Relaxed structures: Pm-3m KTaO3(100) on Pnma CaSnO3(010)

2 cells of KTaO3(100) on 1 of CaSnO3(010), with [01-1] along [001]; the film is strained by +0.9% and −2.1% in the plane and +0.4% along its normal. The learned potential PET-MAD placed the film on the substrate, for up to three pairs of terminations. DFT then relaxed up to 6 Å on each side of the interface, with the rest of the substrate held and the rest of the film rigid, and the same atoms of each slab alone.

The interface (10 Ca, 10 K, 60 O, 10 Sn and 10 Ta atoms), relaxed in r2SCAN+rVV10:
100
Lattice="5.5101 0 0 0 5.6828 0 0 0 53.76" pbc="T T F"
O 3.226 2.615 6.82
O 5.038 5.455 6.822
Ca 2.883 0.353 7.01
Ca 5.385 3.196 7.01
O 1.038 1.751 8.386
O 1.718 4.591 8.387
Sn 0.018 0.011 8.778
Sn 2.738 2.852 8.777
O 3.804 1.102 9.199
O 4.463 3.944 9.199
O 0.571 0.222 10.752
Ca 5.439 2.531 10.766
O 2.184 3.063 10.752
Ca 2.826 5.372 10.766
O 3.842 1.141 12.295
O 4.423 3.982 12.295
Sn 0 0 12.72
Sn 2.755 2.841 12.72
O 1.087 1.7 13.146
O 1.668 4.542 13.146
Ca 2.678 0.306 14.692
O 3.325 2.624 14.692
Ca 0.077 3.147 14.692
O 4.94 5.465 14.692
O 1.087 1.7 16.238
O 1.668 4.542 16.238
Sn 0 0 16.663
Sn 2.755 2.841 16.663
O 3.842 1.141 17.088
O 4.423 3.982 17.088
O 0.57 0.218 18.634
Ca 5.433 2.535 18.634
O 2.185 3.059 18.634
Ca 2.832 5.377 18.634
O 4.403 3.989 20.135
O 3.849 1.152 20.174
Sn 2.759 2.842 20.617
Sn 5.507 5.665 20.578
O 1.097 1.675 21.065
O 1.65 4.525 21.054
O 4.893 5.42 22.505
Ca 2.644 0.311 22.61
O 3.321 2.657 22.603
Ca 0.114 3.096 22.651
O 1.2 1.568 24.156
O 1.578 4.472 24.172
Sn 5.418 0.019 24.405
Sn 2.827 2.876 24.622
O 3.862 1.149 24.877
O 4.429 4.068 25.028
K 2.444 5.598 26.553
O 2.337 2.816 26.669
Ta 2.328 2.769 28.497
O 0.943 1.305 28.585
O 3.721 1.313 28.614
O 0.939 4.236 28.62
O 3.717 4.238 28.639
Ta 5.085 5.608 28.842
K 5.085 2.772 30.636
O 2.327 2.77 30.699
K 2.332 5.615 30.668
O 5.094 5.625 30.691
O 0.954 1.354 32.689
O 3.709 1.354 32.689
Ta 2.331 2.774 32.689
O 0.954 4.195 32.689
O 3.709 4.195 32.689
Ta 5.086 5.616 32.689
O 2.331 2.774 34.689
K 5.086 2.774 34.689
K 2.331 5.616 34.689
O 5.086 5.616 34.689
O 0.954 1.354 36.689
O 3.709 1.354 36.689
Ta 2.331 2.774 36.689
O 0.954 4.195 36.689
O 3.709 4.195 36.689
Ta 5.086 5.616 36.689
O 2.331 2.774 38.689
K 5.086 2.774 38.689
K 2.331 5.616 38.689
O 5.086 5.616 38.689
O 0.954 1.354 40.689
O 3.709 1.354 40.689
Ta 2.331 2.774 40.689
O 0.954 4.195 40.689
O 3.709 4.195 40.689
Ta 5.086 5.616 40.689
O 2.335 2.773 42.703
K 5.088 2.776 42.719
O 5.087 5.615 42.651
K 2.333 5.616 42.753
Ta 2.332 2.774 44.548
O 0.97 1.407 44.837
O 3.692 1.406 44.844
O 0.971 4.136 44.835
O 3.695 4.134 44.84
Ta 5.086 5.616 44.994
O 5.089 5.615 46.773
K 5.085 2.774 46.912

The strained slab of Pm-3m KTaO3(100) alone (10 K, 30 O and 10 Ta atoms), relaxed in r2SCAN+rVV10:
50
Lattice="5.5101 0 0 0 5.6828 0 0 0 33.6" pbc="T T F"
K 2.337 5.619 6.624
O 2.339 2.776 6.724
Ta 2.336 2.778 8.505
O 0.945 1.297 8.645
O 3.731 1.298 8.646
O 0.942 4.252 8.644
O 3.731 4.254 8.646
Ta 5.091 5.619 8.947
K 5.092 2.778 10.741
O 2.336 2.777 10.824
K 2.337 5.619 10.776
O 5.092 5.619 10.787
O 0.959 1.357 12.799
O 3.714 1.357 12.799
Ta 2.336 2.778 12.799
O 0.959 4.198 12.799
O 3.714 4.198 12.799
Ta 5.091 5.619 12.799
O 2.336 2.778 14.799
K 5.091 2.778 14.799
K 2.336 5.619 14.799
O 5.091 5.619 14.799
O 0.959 1.357 16.799
O 3.714 1.357 16.799
Ta 2.336 2.778 16.799
O 0.959 4.198 16.799
O 3.714 4.198 16.799
Ta 5.091 5.619 16.799
O 2.336 2.778 18.799
K 5.091 2.778 18.799
K 2.336 5.619 18.799
O 5.091 5.619 18.799
O 0.959 1.357 20.799
O 3.714 1.357 20.799
Ta 2.336 2.778 20.799
O 0.959 4.198 20.799
O 3.714 4.198 20.799
Ta 5.091 5.619 20.799
O 2.34 2.776 22.813
K 5.093 2.78 22.829
O 5.092 5.618 22.761
K 2.338 5.62 22.863
Ta 2.337 2.777 24.658
O 0.975 1.41 24.947
O 0.976 4.139 24.944
O 3.7 4.138 24.95
O 3.697 1.409 24.953
Ta 5.091 5.62 25.103
O 5.094 5.618 26.882
K 5.09 2.777 27.021

The interface (10 Ca, 10 K, 60 O, 10 Sn and 10 Ta atoms), relaxed in r2SCAN+rVV10:
100
Lattice="5.5101 0 0 0 5.6828 0 0 0 53.76" pbc="T T F"
O 3.768 1.106 6.525
O 4.495 3.949 6.524
Sn 5.419 0.029 6.936
Sn 2.847 2.871 6.935
O 1.173 1.613 7.273
O 1.582 4.454 7.274
Ca 2.654 0.288 8.807
Ca 0.101 3.129 8.807
O 3.332 2.624 8.889
O 4.933 5.465 8.89
O 1.091 1.69 10.393
O 1.663 4.531 10.394
Sn 2.755 2.835 10.847
Sn 0 5.676 10.848
O 3.842 1.141 11.271
O 4.423 3.982 11.271
O 0.57 0.218 12.817
Ca 5.433 2.535 12.817
O 2.185 3.059 12.817
Ca 2.832 5.377 12.817
O 3.842 1.141 14.363
O 4.423 3.982 14.363
Sn 0 0 14.788
Sn 2.755 2.841 14.788
O 1.087 1.7 15.214
O 1.668 4.542 15.214
Ca 2.678 0.306 16.76
O 3.325 2.624 16.76
Ca 0.077 3.147 16.76
O 4.94 5.465 16.76
O 1.087 1.7 18.306
O 1.668 4.542 18.306
Sn 0 0 18.731
Sn 2.755 2.841 18.731
O 3.842 1.141 19.157
O 4.423 3.982 19.157
O 0.578 0.229 20.695
Ca 5.43 2.537 20.7
O 2.178 3.063 20.7
Ca 2.832 5.365 20.665
O 3.805 1.11 22.223
O 4.427 3.984 22.23
Sn 0.013 0.009 22.663
Sn 2.74 2.862 22.68
O 1.045 1.736 23.098
O 1.683 4.572 23.079
Ca 2.886 0.366 24.316
O 3.259 2.583 24.612
Ca 5.421 3.206 24.591
O 5.019 5.482 24.627
K 0.291 0.404 26.925
O 0.319 3.199 26.963
Ta 0.328 3.235 28.763
O 1.722 1.766 28.916
O 4.444 1.764 28.921
O 1.72 4.706 28.889
O 4.445 4.705 28.902
Ta 3.081 0.395 29.183
K 0.327 0.393 31.008
O 3.079 0.384 31.024
K 3.083 3.234 30.973
O 0.329 3.236 31.051
Ta 3.082 0.392 33.029
O 1.705 1.812 33.029
O 4.46 1.812 33.029
Ta 0.327 3.233 33.029
O 1.705 4.654 33.029
O 4.46 4.654 33.029
K 0.327 0.392 35.029
O 3.082 0.392 35.029
O 0.327 3.233 35.029
K 3.082 3.233 35.029
Ta 3.082 0.392 37.029
O 1.705 1.812 37.029
O 4.46 1.812 37.029
Ta 0.327 3.233 37.029
O 1.705 4.654 37.029
O 4.46 4.654 37.029
K 0.327 0.392 39.029
O 3.082 0.392 39.029
O 0.327 3.233 39.029
K 3.082 3.233 39.029
Ta 3.082 0.392 41.029
O 1.705 1.812 41.029
O 4.46 1.812 41.029
Ta 0.327 3.233 41.029
O 1.705 4.654 41.029
O 4.46 4.654 41.029
O 3.082 0.391 42.991
O 0.331 3.232 43.043
K 0.329 0.393 43.093
K 3.084 3.235 43.059
Ta 0.328 3.233 44.888
O 1.688 1.865 45.183
O 4.476 1.866 45.177
O 1.691 4.593 45.18
O 4.477 4.595 45.174
Ta 3.082 0.393 45.333
O 3.085 0.391 47.112
K 3.081 3.232 47.251
